Relaxed structures from a DFT study of an O vacancy in a stack of monoclinic ZrO2(010) between TiN(001) electrodes with 5.5 more O per nm²

They can include metastable forms and reference structures, such as a clean host or a free molecule. Learned potentials proposed many of the starting structures, and made any amorphous part.

A periodic cell (N60O123Ti60Zr56), relaxed in r2SCAN:
299
Lattice="10.6607 0 0 3.6445 10.1684 0 0.5174 -0.2549 30.6042" pbc="T T T"
Ti 6.935 0.969 0.008
Ti 3.456 6.054 0.031
Ti 10.003 6.587 0.01
Ti 8.352 9.217 0.033
N 9.069 0.363 0.097
N 9.729 4.552 0.138
N 12.054 6.335 0.126
N 4.943 1.249 0.161
N 0.808 2.088 0.158
N 7.299 2.933 0.188
N 3.179 3.787 0.153
N 5.536 5.548 0.176
N 7.939 7.155 0.197
N 3.819 8.062 0.18
N 10.319 8.857 0.213
N 6.238 9.75 0.159
N 9.386 2.503 2.135
N 0.474 -0.008 2.181
Ti 9.086 0.384 2.199
N 6.991 0.84 2.162
Ti 4.893 1.284 2.213
N 2.859 1.679 2.185
Ti 0.82 2.056 2.183
Ti 7.285 2.963 2.236
N 5.227 3.393 2.185
Ti 3.165 3.764 2.211
N 11.772 4.211 2.152
Ti 9.713 4.602 2.236
N 7.621 5.058 2.198
Ti 5.535 5.505 2.25
N 3.474 5.944 2.162
Ti 12.071 6.363 2.223
N 10.008 6.737 2.18
N 5.872 7.631 2.187
Ti 3.795 8.097 2.217
N 12.389 8.465 2.163
Ti 10.336 8.869 2.241
N 8.258 9.304 2.169
Ti 6.176 9.777 2.198
Ti 7.939 7.167 2.256
N 9.054 0.421 4.327
Ti 6.985 0.838 4.313
N 4.909 1.268 4.32
Ti 2.842 1.686 4.328
N 11.445 2.107 4.322
Ti 9.383 2.52 4.28
N 7.301 2.962 4.325
Ti 5.219 3.389 4.334
N 3.158 3.806 4.32
Ti 11.768 4.21 4.283
N 9.689 4.64 4.329
Ti 7.61 5.073 4.328
N 5.539 5.517 4.331
Ti 3.468 5.935 4.287
N 12.064 6.345 4.322
Ti 9.996 6.758 4.325
N 7.925 7.197 4.343
Ti 5.85 7.646 4.319
N 3.782 8.06 4.339
Ti 12.378 8.484 4.346
N 10.309 8.888 4.333
Ti 8.239 9.32 4.283
N 6.169 9.748 4.326
Ti 0.456 0.006 4.36
Ti 9.034 0.475 6.445
Ti 4.891 1.239 6.435
N 2.841 1.694 6.447
N 9.37 2.539 6.441
Ti 7.328 2.951 6.412
N 5.231 3.398 6.447
Ti 3.131 3.82 6.439
Ti 9.692 4.606 6.429
Ti 5.512 5.553 6.422
Ti 12.078 6.333 6.421
Ti 7.895 7.248 6.431
Ti 3.778 8.047 6.447
Ti 10.274 8.923 6.428
N 8.222 9.327 6.444
N 0.425 0.016 6.502
N 6.974 0.856 6.467
Ti 11.43 2.136 6.466
N 11.752 4.233 6.48
N 7.606 5.091 6.452
N 3.459 5.946 6.478
N 9.979 6.768 6.474
N 5.834 7.649 6.479
N 12.362 8.494 6.486
Ti 6.162 9.759 6.48
N 4.943 1.34 8.409
N 3.199 3.784 8.427
N 9.65 4.632 8.444
N 5.546 5.51 8.419
N 12.03 6.426 8.408
N 6.044 9.769 8.433
N 11.463 2.116 8.473
N 7.306 2.971 8.503
N 7.923 7.231 8.506
N 10.256 8.894 8.468
N 8.997 0.505 8.578
Ti 5.231 3.411 8.575
Ti 9.997 6.697 8.639
N 3.739 8.057 8.58
Ti 0.385 0.106 8.741
Ti 6.966 0.912 8.69
Ti 7.535 5.114 8.702
Ti 12.317 8.448 8.69
Ti 5.795 7.705 8.806
Ti 3.417 5.948 8.906
Ti 2.941 1.615 9.016
Ti 11.821 4.189 8.95
Ti 8.331 9.192 9.046
Ti 9.383 2.651 9.081
O 3.74 0.385 10.28
O 2.144 5.131 10.311
O 5.127 3.349 10.527
O 10.697 3.548 10.476
O 7.518 5.015 10.523
O 10.172 6.245 10.513
O 6.133 8.092 10.547
O 10.76 0.531 10.639
O 6.852 0.799 10.603
O 4.385 6.064 10.585
O 12.063 8.564 10.579
O 2.487 2.496 10.672
O 8.95 8.625 10.763
O 8.598 2.501 10.97
Zr 8.81 0.266 11.521
Zr 3.561 4.386 11.551
Zr 9.162 4.648 11.575
Zr 6.437 2.499 11.875
Zr 11.55 2.159 11.964
Zr 10.577 7.617 11.973
Zr 7.833 9.791 12.001
Zr 5.216 7.219 12.138
O 4.887 1.296 12.833
O 9.071 6.296 12.836
O 3.626 6.08 12.92
O 10.058 1.1 13.017
O 2.167 0.955 13.111
O 2.27 3.577 13.071
O 10.347 3.635 13.115
O 4.997 3.697 13.128
O 7.67 3.72 13.112
O 12.025 8.892 13.058
O 7.468 1.125 13.167
O 4.131 8.598 13.154
O 6.713 8.608 13.191
O 11.61 6.343 13.313
O 9.378 8.827 13.257
O 6.366 6.176 13.401
Zr 13.278 7.418 14.084
Zr 3.576 2.305 14.153
Zr 8.914 2.353 14.194
Zr 8.013 7.319 14.237
Zr 6.192 4.565 14.645
Zr 11.542 4.663 14.598
Zr 5.306 9.65 14.59
Zr 10.7 9.737 14.655
O 3.393 0.603 15.305
O 8.679 0.685 15.422
O 2.498 5.747 15.371
O 7.855 5.686 15.425
O 2.096 3.23 15.7
O 4.74 3.229 15.683
O 10.104 3.279 15.688
O 3.851 8.333 15.686
O 9.2 8.32 15.739
O 11.859 8.347 15.714
O 7.425 3.2 15.753
O 6.517 8.319 15.762
O 0.728 0.661 15.996
O 6.022 0.67 16.022
O 10.529 5.743 16.036
O 5.202 5.708 16.064
Zr 3.49 4.643 16.771
Zr 8.853 4.619 16.829
Zr 7.963 9.713 16.793
Zr 13.319 9.717 16.785
Zr 6.118 2.351 17.245
Zr 11.472 2.353 17.214
Zr 5.253 7.431 17.232
Zr 10.597 7.444 17.231
O 4.392 1.271 17.948
O 3.534 6.355 17.945
O 9.754 1.277 17.954
O 8.889 6.351 17.967
O 2.223 3.746 18.273
O 7.558 3.747 18.31
O 6.699 8.831 18.299
O 12.032 8.834 18.273
O 4.892 3.742 18.355
O 10.236 3.74 18.352
O 4.038 8.833 18.351
O 9.367 8.834 18.361
O 1.734 1.271 18.677
O 7.059 1.272 18.688
O 6.198 6.361 18.705
O 11.533 6.361 18.699
Zr 3.44 2.37 19.399
Zr 8.786 2.355 19.401
Zr 7.92 7.442 19.405
Zr 13.249 7.448 19.397
Zr 11.472 4.65 19.857
Zr 6.139 4.651 19.863
Zr 5.285 9.734 19.855
Zr 10.608 9.735 19.855
O 3.352 0.662 20.574
O 8.678 0.662 20.57
O 2.531 5.735 20.565
O 7.856 5.732 20.571
O 4.69 3.268 20.911
O 10.017 3.265 20.905
O 3.834 8.355 20.899
O 9.162 8.352 20.905
O 2.029 3.266 20.966
O 7.36 3.269 20.997
O 11.834 8.348 20.951
O 6.503 8.351 20.98
O 0.669 0.666 21.291
O 6.007 0.656 21.307
O 5.191 5.739 21.324
O 10.508 5.735 21.306
Zr 3.469 4.669 22.036
Zr 8.797 4.655 22.039
Zr 7.925 9.738 22.019
Zr 13.264 9.75 22.014
Zr 10.556 7.458 22.447
Zr 6.088 2.387 22.465
Zr 11.42 2.378 22.467
Zr 5.216 7.459 22.477
O 4.393 1.248 23.243
O 3.528 6.373 23.223
O 8.847 6.376 23.21
O 9.709 1.277 23.26
O 2.223 3.755 23.519
O 3.946 8.861 23.533
O 6.624 8.875 23.541
O 11.95 8.89 23.488
O 4.876 3.753 23.586
O 7.558 3.78 23.576
O 10.215 3.771 23.569
O 9.297 8.841 23.553
O 11.569 6.375 23.843
O 1.727 1.271 23.866
O 7.087 1.317 23.872
O 6.186 6.379 23.917
Zr 3.402 2.355 24.634
Zr 7.851 7.496 24.624
Zr 13.18 7.524 24.641
Zr 8.762 2.407 24.681
Zr 10.503 9.793 25.003
Zr 6.096 4.68 25.121
Zr 11.45 4.723 25.072
Zr 5.1 9.756 25.09
O 7.712 5.894 25.913
O 13.093 5.822 25.954
O 3.806 8.313 26.031
O 2.835 0.904 26.133
O 8.22 0.959 26.114
O 2.039 3.33 26.085
O 4.672 3.267 26.131
O 10.039 3.433 26.133
O 9.058 8.408 26.129
O 11.757 8.566 26.092
O 5.499 0.675 26.194
O 6.365 8.499 26.218
O 10.845 0.713 26.305
O 7.366 3.413 26.253
O 10.389 6.022 26.265
O 5.039 5.77 26.458
Zr 8.919 4.84 27.114
Zr 3.455 4.587 27.223
Zr 7.726 9.728 27.347
Zr 1.284 1.965 27.489
Zr 6.27 2.057 27.471
Zr 4.887 7.484 27.597
Zr 10.512 7.724 27.574
Zr 9.286 0.048 27.689
O 4.456 1.253 28.443
O 7.522 0.842 28.637
O 10.168 1.802 28.602
O 1.993 3.683 28.609
O 12.208 8.405 28.612
O 3.97 9.168 28.556
O 2.201 0.573 28.72
O 5.601 3.469 28.721
O 3.861 5.996 28.692
O 10.218 6.156 28.747
O 6.5 7.661 28.742
O 9.088 8.845 28.677
O 8.051 4.555 28.823
Ti 3.462 1.255 30.164
Ti 4.684 9.859 30.198
Ti 5.666 3.26 30.524
Ti 12.37 3.898 30.529
Ti 12.784 8.272 30.47
Ti 9.961 2.247 30.584
Ti 8.117 4.772 30.596
Ti 6.469 7.34 30.574

A periodic cell (N60O123Ti60Zr56, net moment 1 μB), relaxed in r2SCAN:
299
Lattice="10.6607 0 0 3.6445 10.1684 0 0.5174 -0.2549 30.6042" pbc="T T T"
Ti 5.862 7.695 0.01
Ti 8.309 9.263 0.016
N 11.285 2.227 0.084
N 11.981 6.393 0.135
Ti 9.894 6.652 0.063
N 6.159 9.821 0.132
N 8.947 0.403 0.198
N 4.861 1.302 0.151
N 7.252 3.015 0.15
N 3.094 3.881 0.202
N 9.602 4.654 0.197
N 5.43 5.618 0.197
N 7.864 7.229 0.229
N 3.708 8.137 0.193
N 10.245 8.922 0.223
Ti 11.349 2.137 2.138
N 0.388 0.07 2.21
Ti 8.998 0.488 2.2
N 6.907 0.906 2.19
Ti 4.827 1.338 2.187
N 2.762 1.748 2.183
N 9.29 2.574 2.193
Ti 7.233 3.002 2.216
N 5.147 3.455 2.171
Ti 3.072 3.816 2.224
N 11.683 4.274 2.153
Ti 9.608 4.645 2.246
N 7.527 5.126 2.21
N 3.391 6.015 2.181
Ti 11.995 6.407 2.246
N 9.925 6.801 2.204
N 5.786 7.707 2.195
Ti 3.713 8.18 2.222
N 12.303 8.524 2.19
N 8.175 9.374 2.168
Ti 6.085 9.867 2.186
Ti 5.445 5.573 2.261
Ti 7.859 7.239 2.273
Ti 10.252 8.965 2.264
N 8.972 0.486 4.345
Ti 6.908 0.908 4.343
N 4.831 1.328 4.316
Ti 2.762 1.742 4.325
N 11.363 2.169 4.311
Ti 9.3 2.583 4.335
N 7.225 3.02 4.322
Ti 5.142 3.439 4.325
N 3.081 3.866 4.327
Ti 11.689 4.264 4.287
N 9.61 4.696 4.339
Ti 7.53 5.127 4.334
N 5.462 5.577 4.337
Ti 3.392 5.997 4.301
N 11.989 6.402 4.332
Ti 9.919 6.814 4.334
Ti 5.774 7.712 4.319
N 3.707 8.122 4.345
Ti 12.302 8.543 4.35
N 10.231 8.949 4.343
Ti 8.162 9.39 4.285
N 6.09 9.812 4.322
Ti 0.373 0.08 4.37
N 7.847 7.258 4.354
Ti 4.818 1.295 6.44
N 2.77 1.748 6.441
Ti 7.249 3.013 6.421
N 5.16 3.452 6.447
Ti 3.066 3.872 6.443
Ti 9.618 4.665 6.434
Ti 5.446 5.607 6.423
Ti 12.01 6.38 6.421
Ti 7.827 7.296 6.433
Ti 3.71 8.099 6.449
Ti 10.198 8.971 6.432
N 8.151 9.38 6.446
N 0.356 0.07 6.506
Ti 8.965 0.528 6.459
N 6.901 0.91 6.482
Ti 11.364 2.191 6.482
N 9.301 2.591 6.478
N 11.683 4.285 6.485
N 7.537 5.143 6.457
N 3.392 5.998 6.482
N 9.912 6.818 6.481
N 5.765 7.704 6.486
N 12.292 8.544 6.492
Ti 6.094 9.812 6.479
N 4.873 1.401 8.41
N 3.139 3.837 8.432
N 5.485 5.56 8.422
N 11.974 6.461 8.414
N 5.98 9.821 8.435
N 11.404 2.158 8.471
N 7.237 3.022 8.508
N 9.587 4.678 8.458
N 7.867 7.269 8.509
N 10.196 8.938 8.469
N 8.936 0.545 8.596
Ti 5.17 3.465 8.576
Ti 9.942 6.725 8.644
N 3.679 8.103 8.58
Ti 0.324 0.144 8.734
Ti 6.906 0.961 8.681
Ti 7.475 5.158 8.719
Ti 12.258 8.49 8.68
Ti 5.727 7.747 8.797
Ti 3.358 5.991 8.91
Ti 2.903 1.627 9.022
Ti 11.768 4.239 8.958
Ti 9.329 2.692 9.051
Ti 8.29 9.197 9.053
O 3.714 0.388 10.28
O 2.095 5.158 10.328
O 5.096 3.385 10.527
O 10.664 3.559 10.474
O 7.475 5.058 10.54
O 10.145 6.255 10.511
O 6.095 8.118 10.534
O 10.735 0.545 10.633
O 6.799 0.822 10.599
O 4.334 6.1 10.581
O 12.014 8.587 10.571
O 2.467 2.505 10.669
O 8.927 8.619 10.76
O 8.555 2.522 10.949
Zr 8.781 0.285 11.496
Zr 3.535 4.407 11.545
Zr 9.137 4.651 11.564
Zr 6.415 2.511 11.861
Zr 11.536 2.159 11.956
Zr 10.58 7.611 11.972
Zr 7.836 9.796 11.995
Zr 5.225 7.213 12.129
O 4.888 1.301 12.823
O 9.083 6.287 12.839
O 3.642 6.072 12.925
O 10.046 1.1 12.994
O 12.04 8.885 13.046
O 2.164 0.955 13.107
O 2.264 3.577 13.065
O 10.339 3.635 13.105
O 4.987 3.703 13.122
O 7.666 3.717 13.104
O 4.145 8.591 13.146
O 7.467 1.123 13.155
O 6.727 8.598 13.176
O 9.387 8.826 13.25
O 11.624 6.336 13.307
O 6.379 6.17 13.399
Zr 3.582 2.299 14.142
Zr 13.294 7.409 14.079
Zr 8.919 2.344 14.182
Zr 8.026 7.307 14.231
Zr 6.213 4.547 14.627
Zr 11.565 4.645 14.578
Zr 5.333 9.631 14.574
Zr 10.732 9.717 14.636
O 3.428 0.58 15.284
O 8.712 0.664 15.406
O 2.522 5.726 15.361
O 7.883 5.666 15.417
O 2.125 3.207 15.683
O 4.771 3.202 15.669
O 7.453 3.179 15.734
O 10.135 3.253 15.676
O 3.888 8.309 15.675
O 6.552 8.298 15.743
O 9.24 8.291 15.727
O 11.894 8.326 15.698
O 0.762 0.639 15.979
O 6.058 0.645 16.004
O 5.232 5.685 16.048
O 10.563 5.717 16.026
Zr 3.525 4.617 16.749
Zr 8.89 4.593 16.809
Zr 8.005 9.688 16.766
Zr 13.358 9.693 16.765
Zr 6.164 2.319 17.225
Zr 11.512 2.324 17.199
Zr 5.3 7.401 17.215
Zr 10.643 7.412 17.215
O 4.442 1.239 17.922
O 9.801 1.248 17.933
O 3.584 6.323 17.925
O 8.942 6.318 17.951
O 2.27 3.711 18.253
O 4.94 3.71 18.333
O 7.609 3.708 18.287
O 4.09 8.803 18.332
O 6.755 8.793 18.274
O 9.418 8.804 18.345
O 12.086 8.793 18.253
O 10.282 3.706 18.352
O 1.788 1.233 18.652
O 7.113 1.237 18.671
O 6.257 6.325 18.684
O 11.58 6.327 18.694
Zr 3.496 2.324 19.375
Zr 8.841 2.315 19.391
Zr 7.981 7.411 19.384
Zr 13.313 7.408 19.378
Zr 6.206 4.605 19.825
Zr 11.542 4.608 19.835
Zr 5.36 9.691 19.826
Zr 10.684 9.689 19.826
O 3.442 0.602 20.531
O 8.769 0.598 20.528
O 2.615 5.679 20.524
O 7.944 5.679 20.543
O 2.098 3.213 20.937
O 4.765 3.212 20.876
O 10.082 3.222 20.916
O 3.925 8.295 20.873
O 6.585 8.298 20.945
O 9.25 8.29 20.885
O 11.914 8.294 20.93
O 7.429 3.22 20.958
O 0.76 0.616 21.267
O 6.103 0.596 21.289
O 5.284 5.677 21.303
O 10.611 5.662 21.333
Zr 3.55 4.608 21.998
Zr 8.858 4.618 22.012
Zr 8.011 9.684 21.997
Zr 13.36 9.684 21.979
Zr 6.149 2.341 22.423
Zr 11.482 2.338 22.442
Zr 5.32 7.404 22.449
Zr 10.641 7.418 22.424
O 4.462 1.224 23.161
O 9.771 1.22 23.166
O 3.594 6.327 23.151
O 8.925 6.324 23.167
O 2.284 3.729 23.478
O 7.618 3.709 23.525
O 4.068 8.793 23.528
O 6.734 8.789 23.491
O 9.399 8.788 23.536
O 12.066 8.816 23.463
O 4.952 3.711 23.555
O 10.283 3.657 23.716
O 1.813 1.231 23.793
O 7.125 1.261 23.869
O 6.247 6.303 23.916
O 11.627 6.344 23.874
Zr 3.491 2.319 24.584
Zr 8.805 2.29 24.609
Zr 7.939 7.388 24.617
Zr 13.3 7.421 24.592
Zr 10.633 9.702 24.989
Zr 5.276 9.76 25.035
Zr 6.252 4.584 25.104
Zr 11.613 4.69 25.067
O 3.265 0.666 25.794
O 7.883 5.74 25.831
O 8.587 0.706 25.888
O 2.627 5.727 25.879
O 2.079 3.202 26.126
O 4.799 3.153 26.085
O 9.176 8.291 26.098
O 3.818 8.371 26.058
O 11.857 8.386 26.084
O 6.463 8.37 26.178
O 5.827 0.554 26.322
O 11.173 0.781 26.279
O 7.555 3.244 26.294
O 10.543 5.776 26.402
O 5.192 5.635 26.458
Zr 3.606 4.454 27.291
Zr 9.015 4.698 27.303
Zr 7.861 9.668 27.251
Zr 13.275 9.713 27.28
Zr 5.103 7.364 27.537
Zr 6.216 2.104 27.567
Zr 10.568 7.655 27.612
Zr 11.716 2.174 27.732
O 4.452 1.164 28.393
O 10.071 3.278 28.373
O 4.166 8.927 28.473
O 2.134 3.767 28.647
O 12.245 8.385 28.628
O 2.15 0.697 28.673
O 7.468 0.95 28.668
O 10.255 0.98 28.729
O 5.321 3.53 28.695
O 3.913 5.999 28.67
O 9.147 8.807 28.667
O 7.77 4.835 28.8
O 10.137 6.166 28.809
O 6.579 7.634 28.78
Ti 0.766 -0.155 30.021
Ti 3.394 1.218 30.105
Ti 9.821 2.396 30.207
Ti 7.422 0.754 30.488
Ti 5.539 3.342 30.575
Ti 12.315 4.005 30.578
Ti 7.997 4.87 30.578
Ti 3.913 5.887 30.596
Ti 12.694 8.277 30.564

A periodic cell (N60O123Ti60Zr56), relaxed in HSE06:
299
Lattice="10.6607 0 0 3.6445 10.1684 0 0.5174 -0.2549 30.6042" pbc="T T T"
Ti 5.031 3.629 0.016
Ti 11.852 4.28 0.012
Ti 8.363 9.283 0.045
N 9.046 0.496 0.075
Ti 3.41 6.173 0.075
Ti 9.93 6.665 0.102
Ti 5.898 7.683 0.074
N 4.875 1.339 0.162
N 11.37 2.281 0.218
N 7.235 3.059 0.207
N 3.105 3.941 0.232
N 9.635 4.696 0.248
N 5.465 5.641 0.203
N 12.003 6.439 0.172
N 7.891 7.259 0.245
N 3.743 8.163 0.215
N 10.272 8.983 0.229
N 6.154 9.873 0.153
N 0.42 0.1 2.186
Ti 9.03 0.518 2.22
N 6.936 0.948 2.183
Ti 4.844 1.372 2.187
N 2.798 1.782 2.213
Ti 11.401 2.146 2.188
N 9.316 2.618 2.172
N 5.16 3.492 2.181
N 11.714 4.327 2.183
N 7.549 5.165 2.227
N 3.418 6.061 2.188
N 9.954 6.843 2.216
N 5.815 7.737 2.197
N 12.333 8.577 2.157
N 8.202 9.407 2.161
Ti 6.124 9.919 2.23
Ti 7.223 3.028 2.261
Ti 3.089 3.831 2.274
Ti 9.645 4.693 2.308
Ti 5.469 5.602 2.298
Ti 12.022 6.475 2.278
Ti 7.894 7.277 2.305
Ti 3.737 8.233 2.261
Ti 10.28 9.032 2.287
N 8.993 0.52 4.33
Ti 6.932 0.939 4.343
N 4.853 1.362 4.33
Ti 2.791 1.769 4.346
N 11.393 2.202 4.33
Ti 9.32 2.621 4.305
N 7.242 3.058 4.332
Ti 5.162 3.483 4.326
N 3.107 3.901 4.344
Ti 11.722 4.299 4.301
Ti 7.541 5.17 4.342
Ti 3.425 6.035 4.297
N 12.011 6.432 4.343
Ti 9.938 6.852 4.333
Ti 5.808 7.734 4.315
Ti 12.317 8.579 4.335
Ti 8.194 9.414 4.287
N 6.113 9.842 4.34
Ti 0.389 0.1 4.37
N 9.632 4.736 4.356
N 5.487 5.611 4.357
N 7.875 7.29 4.372
N 3.73 8.155 4.351
N 10.258 8.981 4.353
Ti 8.974 0.571 6.42
N 2.793 1.774 6.434
Ti 7.277 3.041 6.391
N 5.183 3.492 6.446
Ti 3.077 3.898 6.422
Ti 9.658 4.687 6.395
Ti 5.458 5.657 6.413
Ti 12.041 6.407 6.398
Ti 7.856 7.334 6.429
Ti 3.73 8.121 6.425
Ti 10.215 8.998 6.418
N 0.364 0.107 6.491
N 6.916 0.948 6.486
Ti 4.841 1.313 6.454
Ti 11.371 2.228 6.454
N 9.316 2.62 6.46
N 11.709 4.311 6.493
N 7.559 5.17 6.459
N 3.415 6.033 6.479
N 9.944 6.838 6.481
N 5.783 7.742 6.5
N 12.318 8.573 6.491
N 8.172 9.414 6.455
Ti 6.12 9.841 6.479
N 4.89 1.488 8.394
N 11.408 2.185 8.45
N 3.167 3.856 8.416
N 9.627 4.697 8.443
N 5.497 5.602 8.419
N 12.006 6.471 8.414
N 5.933 9.883 8.431
N 7.253 3.052 8.494
N 7.921 7.279 8.507
N 10.236 8.934 8.459
N 8.938 0.587 8.558
Ti 5.165 3.519 8.562
Ti 10.008 6.661 8.644
N 3.694 8.12 8.564
Ti 0.321 0.215 8.697
Ti 6.956 1.052 8.664
Ti 7.504 5.162 8.696
Ti 12.29 8.489 8.67
Ti 5.69 7.77 8.784
Ti 11.79 4.225 8.931
Ti 3.373 5.987 8.908
Ti 2.964 1.575 9.037
Ti 9.347 2.721 9.039
Ti 8.409 9.101 9.056
O 3.82 0.302 10.222
O 2.123 5.093 10.313
O 5.115 3.42 10.532
O 10.675 3.553 10.462
O 7.536 5.082 10.503
O 10.197 6.236 10.52
O 6.073 8.101 10.513
O 10.71 0.575 10.603
O 6.815 0.851 10.573
O 4.311 6.114 10.596
O 12.035 8.614 10.55
O 2.487 2.405 10.659
O 8.996 8.572 10.776
O 8.553 2.546 10.944
Zr 8.774 0.303 11.48
Zr 3.555 4.423 11.561
Zr 9.157 4.641 11.56
Zr 11.541 2.149 11.942
Zr 6.414 2.507 11.861
Zr 10.607 7.59 11.981
Zr 7.887 9.763 11.976
Zr 5.234 7.216 12.133
O 4.864 1.29 12.791
O 9.102 6.285 12.835
O 3.667 6.067 12.938
O 10.028 1.114 12.959
O 12.049 8.863 13.044
O 7.462 1.112 13.15
O 2.281 3.564 13.054
O 10.35 3.625 13.109
O 4.996 3.677 13.136
O 7.665 3.7 13.104
O 2.124 0.968 13.16
O 4.169 8.566 13.182
O 6.751 8.599 13.161
O 11.648 6.321 13.326
O 9.406 8.811 13.254
O 6.385 6.168 13.405
Zr 3.578 2.278 14.142
Zr 13.306 7.388 14.095
Zr 8.92 2.331 14.174
Zr 8.034 7.286 14.227
Zr 6.217 4.539 14.633
Zr 11.572 4.628 14.586
Zr 5.352 9.619 14.594
Zr 10.748 9.701 14.638
O 3.442 0.559 15.29
O 8.726 0.642 15.393
O 7.89 5.646 15.409
O 2.528 5.702 15.37
O 2.12 3.196 15.687
O 4.768 3.19 15.675
O 7.445 3.171 15.741
O 10.13 3.233 15.674
O 3.889 8.294 15.698
O 9.242 8.272 15.73
O 11.895 8.317 15.708
O 6.555 8.283 15.752
O 0.765 0.609 16
O 6.068 0.615 16.017
O 10.562 5.69 16.032
O 5.233 5.663 16.061
Zr 3.531 4.595 16.759
Zr 8.892 4.571 16.811
Zr 8.014 9.66 16.774
Zr 13.36 9.672 16.773
Zr 6.161 2.292 17.232
Zr 11.511 2.297 17.204
Zr 5.297 7.375 17.228
Zr 10.64 7.385 17.221
O 4.446 1.207 17.931
O 9.803 1.219 17.941
O 3.593 6.293 17.944
O 8.945 6.29 17.958
O 2.277 3.668 18.258
O 4.945 3.668 18.348
O 7.614 3.667 18.296
O 10.284 3.673 18.34
O 6.757 8.753 18.284
O 12.089 8.755 18.26
O 4.09 8.763 18.354
O 9.422 8.763 18.354
O 1.784 1.206 18.667
O 7.111 1.206 18.68
O 6.255 6.293 18.694
O 11.589 6.294 18.688
Zr 3.489 2.284 19.379
Zr 8.831 2.275 19.387
Zr 7.97 7.365 19.392
Zr 13.3 7.371 19.388
Zr 6.2 4.581 19.846
Zr 11.529 4.583 19.835
Zr 5.348 9.664 19.842
Zr 10.671 9.664 19.841
O 3.418 0.57 20.544
O 8.748 0.567 20.549
O 2.587 5.647 20.545
O 7.915 5.646 20.552
O 2.079 3.191 20.949
O 4.744 3.185 20.892
O 10.069 3.187 20.885
O 3.896 8.269 20.901
O 9.223 8.267 20.894
O 11.886 8.27 20.938
O 7.41 3.195 20.989
O 6.555 8.276 20.966
O 0.737 0.571 21.291
O 6.074 0.562 21.301
O 5.253 5.643 21.32
O 10.565 5.641 21.302
Zr 3.528 4.56 22.004
Zr 8.851 4.556 22.023
Zr 7.99 9.649 22.007
Zr 13.335 9.653 22
Zr 11.463 2.303 22.44
Zr 10.611 7.365 22.424
Zr 6.131 2.298 22.451
Zr 5.291 7.366 22.468
O 4.429 1.182 23.176
O 9.755 1.188 23.201
O 3.578 6.271 23.164
O 8.894 6.281 23.172
O 2.265 3.67 23.502
O 6.714 8.73 23.513
O 9.373 8.734 23.539
O 12.04 8.743 23.466
O 4.933 3.657 23.583
O 7.604 3.666 23.57
O 10.259 3.67 23.552
O 4.042 8.732 23.57
O 1.748 1.211 23.866
O 7.101 1.22 23.881
O 11.583 6.267 23.877
O 6.218 6.26 23.951
Zr 3.464 2.273 24.609
Zr 8.823 2.279 24.641
Zr 7.91 7.321 24.608
Zr 13.243 7.316 24.577
Zr 10.583 9.683 24.976
Zr 6.189 4.551 25.149
Zr 11.529 4.593 25.095
Zr 5.233 9.722 25.074
O 3.225 0.612 25.811
O 8.552 0.638 25.877
O 7.86 5.658 25.869
O 13.203 5.667 25.892
O 4.752 3.152 26.117
O 10.149 3.222 26.078
O 9.104 8.236 26.093
O 3.731 8.27 26.099
O 11.789 8.326 26.07
O 2.127 3.181 26.156
O 6.383 8.342 26.224
O 5.788 0.494 26.349
O 7.441 3.192 26.326
O 11.128 0.614 26.44
O 10.463 5.757 26.412
O 5.15 5.654 26.516
Zr 8.978 4.563 27.221
Zr 13.156 9.539 27.18
Zr 7.832 9.575 27.244
Zr 3.571 4.463 27.323
Zr 6.119 2.058 27.599
Zr 11.654 2.22 27.641
Zr 5.003 7.384 27.637
Zr 10.497 7.584 27.623
O 4.307 1.078 28.405
O 12.156 8.364 28.605
O 3.989 9.063 28.555
O 7.445 0.989 28.68
O 10.002 2.665 28.664
O 5.275 3.483 28.731
O 2.044 3.784 28.661
O 3.88 6.001 28.71
O 9.12 8.764 28.668
O 1.9 0.801 28.796
O 7.886 4.742 28.823
O 6.499 7.713 28.817
O 10.214 6.127 28.859
Ti 3.334 1.222 30.121
Ti 4.508 9.908 30.214
Ti 7.451 0.835 30.485
Ti 9.873 2.487 30.584
Ti 8.008 4.889 30.599
Ti 12.714 8.325 30.556
